Relaxed structures: P63/mmc Nd(0001) on P63mc AlN(10-10)

8 cells of Nd(0001) on 6 of AlN(10-10), with [1-100] along [1-210]; the film is strained by +1.0% and −3.0% in the plane and +1.0% along its normal. The learned potential PET-MAD placed the film on the substrate, for up to three pairs of terminations. DFT then relaxed up to 6 Å on each side of the interface, with the rest of the substrate held and the rest of the film rigid, and the same atoms of each slab alone.

The interface (Al84N84Nd32), relaxed in r2SCAN+rVV10:
200
Lattice="6.2031 0 0 0 14.9154 0 0 0 43.2" pbc="T T F"
N 3.1 3.088 7.465
N 6.202 3.088 7.465
N 3.1 8.06 7.465
N 6.202 8.06 7.465
N 3.1 13.032 7.465
N 6.202 13.032 7.465
Al 3.099 4.838 7.662
Al 6.2 4.838 7.662
Al 3.099 9.81 7.662
Al 6.2 9.81 7.662
Al 3.099 14.782 7.662
Al 6.2 14.782 7.662
Al 1.55 2.504 8.232
Al 4.652 2.504 8.232
Al 1.55 7.476 8.232
Al 4.652 7.476 8.232
Al 1.55 12.448 8.232
Al 4.652 12.448 8.232
N 1.548 0.605 8.295
N 4.65 0.605 8.295
N 1.548 5.576 8.295
N 4.65 5.576 8.295
N 1.548 10.548 8.295
N 4.65 10.548 8.295
N 1.55 3.065 10.105
N 4.651 3.065 10.105
Al 1.55 4.949 10.141
Al 4.651 4.949 10.141
N 1.55 8.037 10.105
N 4.651 8.037 10.105
Al 1.55 9.921 10.141
Al 4.651 9.921 10.141
N 1.55 13.008 10.105
N 4.651 13.008 10.105
Al 1.55 14.893 10.141
Al 4.651 14.893 10.141
N 3.1 0.586 10.991
N 6.202 0.586 10.991
Al 3.101 2.49 10.987
Al 6.202 2.49 10.987
N 3.1 5.558 10.991
N 6.202 5.558 10.991
Al 3.101 7.461 10.987
Al 6.202 7.461 10.987
N 3.1 10.53 10.991
N 6.202 10.53 10.991
Al 3.101 12.433 10.987
Al 6.202 12.433 10.987
N 0 3.066 12.786
N 3.102 3.066 12.786
Al 0 4.963 12.786
Al 3.102 4.963 12.786
N 0 8.038 12.786
N 3.102 8.038 12.786
Al 0 9.935 12.786
Al 3.102 9.935 12.786
N 0 13.01 12.786
N 3.102 13.01 12.786
Al 0 14.907 12.786
Al 3.102 14.907 12.786
N 1.551 0.58 13.681
N 4.652 0.58 13.681
Al 1.551 2.478 13.681
Al 4.652 2.478 13.681
N 1.551 5.552 13.681
N 4.652 5.552 13.681
Al 1.551 7.449 13.681
Al 4.652 7.449 13.681
N 1.551 10.524 13.681
N 4.652 10.524 13.681
Al 1.551 12.421 13.681
Al 4.652 12.421 13.681
N 1.551 3.066 15.472
N 4.652 3.066 15.472
Al 1.551 4.963 15.472
Al 4.652 4.963 15.472
N 1.551 8.038 15.472
N 4.652 8.038 15.472
Al 1.551 9.935 15.472
Al 4.652 9.935 15.472
N 1.551 13.01 15.472
N 4.652 13.01 15.472
Al 1.551 14.907 15.472
Al 4.652 14.907 15.472
N 0 0.58 16.367
N 3.102 0.58 16.367
Al 0 2.478 16.367
Al 3.102 2.478 16.367
N 0 5.552 16.367
N 3.102 5.552 16.367
Al 0 7.449 16.367
Al 3.102 7.449 16.367
N 0 10.524 16.367
N 3.102 10.524 16.367
Al 0 12.421 16.367
Al 3.102 12.421 16.367
N 0 3.066 18.158
N 3.102 3.066 18.158
Al 0 4.963 18.158
Al 3.102 4.963 18.158
N 0 8.038 18.158
N 3.102 8.038 18.158
Al 0 9.935 18.158
Al 3.102 9.935 18.158
N 0 13.01 18.158
N 3.102 13.01 18.158
Al 0 14.907 18.158
Al 3.102 14.907 18.158
N 1.551 0.58 19.053
N 4.652 0.58 19.053
Al 1.551 2.478 19.053
Al 4.652 2.478 19.053
N 1.551 5.552 19.053
N 4.652 5.552 19.053
Al 1.551 7.449 19.053
Al 4.652 7.449 19.053
N 1.551 10.524 19.053
N 4.652 10.524 19.053
Al 1.551 12.421 19.053
Al 4.652 12.421 19.053
N 1.544 3.064 20.84
N 4.659 3.065 20.84
Al 1.559 4.962 20.84
Al 4.646 4.963 20.84
N 1.553 8.044 20.844
N 4.654 8.043 20.845
Al 1.558 9.94 20.847
Al 4.644 9.94 20.847
N 1.558 13.009 20.853
N 4.643 13.009 20.853
Al 1.546 14.906 20.85
Al 4.655 14.906 20.85
N 3.1 0.594 21.729
Al 0 2.458 21.737
Al 3.101 2.49 21.729
N 0.002 5.584 21.691
Al 3.103 7.416 21.719
N 0 10.527 21.727
Al 6.202 12.422 21.735
N 6.202 0.565 21.766
N 3.103 5.526 21.752
Al 0.003 7.476 21.755
N 3.101 10.535 21.758
Al 3.101 12.434 21.785
Al 0.004 4.983 23.439
Al 3.097 0.061 23.521
N 0 3.088 23.509
N 3.101 3.06 23.522
N 3.105 7.994 23.487
Al 3.098 9.879 23.531
Al 6.202 9.975 23.518
N 6.199 12.981 23.528
Al 3.104 4.956 23.599
N 0.007 8.07 23.589
N 3.1 13.059 23.605
Al 6.197 14.879 23.581
Al 1.556 2.503 24.439
Al 4.646 2.502 24.433
N 1.52 5.516 24.43
N 4.69 5.517 24.428
Al 1.584 7.391 24.441
Al 4.632 7.395 24.429
N 1.542 0.587 24.493
N 4.65 0.594 24.489
N 1.556 10.484 24.471
N 4.641 10.476 24.468
Al 1.519 12.386 24.479
Al 4.679 12.381 24.483
Nd 6.19 4.808 26.349
Nd 0.006 9.121 26.421
Nd 3.105 14.316 26.412
Nd 3.104 10.561 26.543
Nd 0.005 1.029 26.599
Nd 3.152 6.901 27.184
Nd 3.101 3.117 27.293
Nd 0.002 12.598 27.456
Nd 0.955 6.871 29.75
Nd 4.241 1.185 29.845
Nd 1.047 3.174 29.881
Nd 4.274 5.044 29.9
Nd 4.183 8.842 29.879
Nd 1.127 10.527 29.895
Nd 4.082 12.468 29.897
Nd 1.193 14.459 29.924
Nd 0.002 1.286 32.847
Nd 3.104 3.15 32.847
Nd 0.002 5.015 32.847
Nd 3.104 6.879 32.847
Nd 0.002 8.744 32.847
Nd 3.104 10.608 32.847
Nd 0.002 12.473 32.847
Nd 3.104 14.337 32.847
Nd 2.046 1.292 35.653
Nd 5.147 3.156 35.653
Nd 2.046 5.021 35.653
Nd 5.147 6.885 35.653
Nd 2.046 8.75 35.653
Nd 5.147 10.614 35.653
Nd 2.046 12.479 35.653
Nd 5.147 14.343 35.653

The strained slab of P63/mmc Nd(0001) alone (Nd32), relaxed in r2SCAN+rVV10:
32
Lattice="6.2031 0 0 0 14.9154 0 0 0 22.4" pbc="T T F"
Nd 5.624 1.439 6.839
Nd 2.497 3.315 6.89
Nd 5.614 5.145 6.889
Nd 2.528 7.031 6.877
Nd 5.605 8.891 6.872
Nd 2.526 10.745 6.877
Nd 5.611 12.628 6.894
Nd 2.501 14.459 6.887
Nd 3.534 1.426 9.649
Nd 0.428 3.286 9.681
Nd 3.53 5.161 9.699
Nd 0.429 7.02 9.674
Nd 3.533 8.885 9.677
Nd 0.427 10.749 9.671
Nd 3.528 12.61 9.701
Nd 0.428 14.487 9.689
Nd 0.721 1.43 12.777
Nd 3.823 3.294 12.777
Nd 0.721 5.159 12.777
Nd 3.823 7.023 12.777
Nd 0.721 8.887 12.777
Nd 3.823 10.752 12.777
Nd 0.721 12.616 12.777
Nd 3.823 14.481 12.777
Nd 2.764 1.436 15.583
Nd 5.866 3.3 15.583
Nd 2.764 5.165 15.583
Nd 5.866 7.029 15.583
Nd 2.764 8.893 15.583
Nd 5.866 10.758 15.583
Nd 2.764 12.622 15.583
Nd 5.866 14.487 15.583
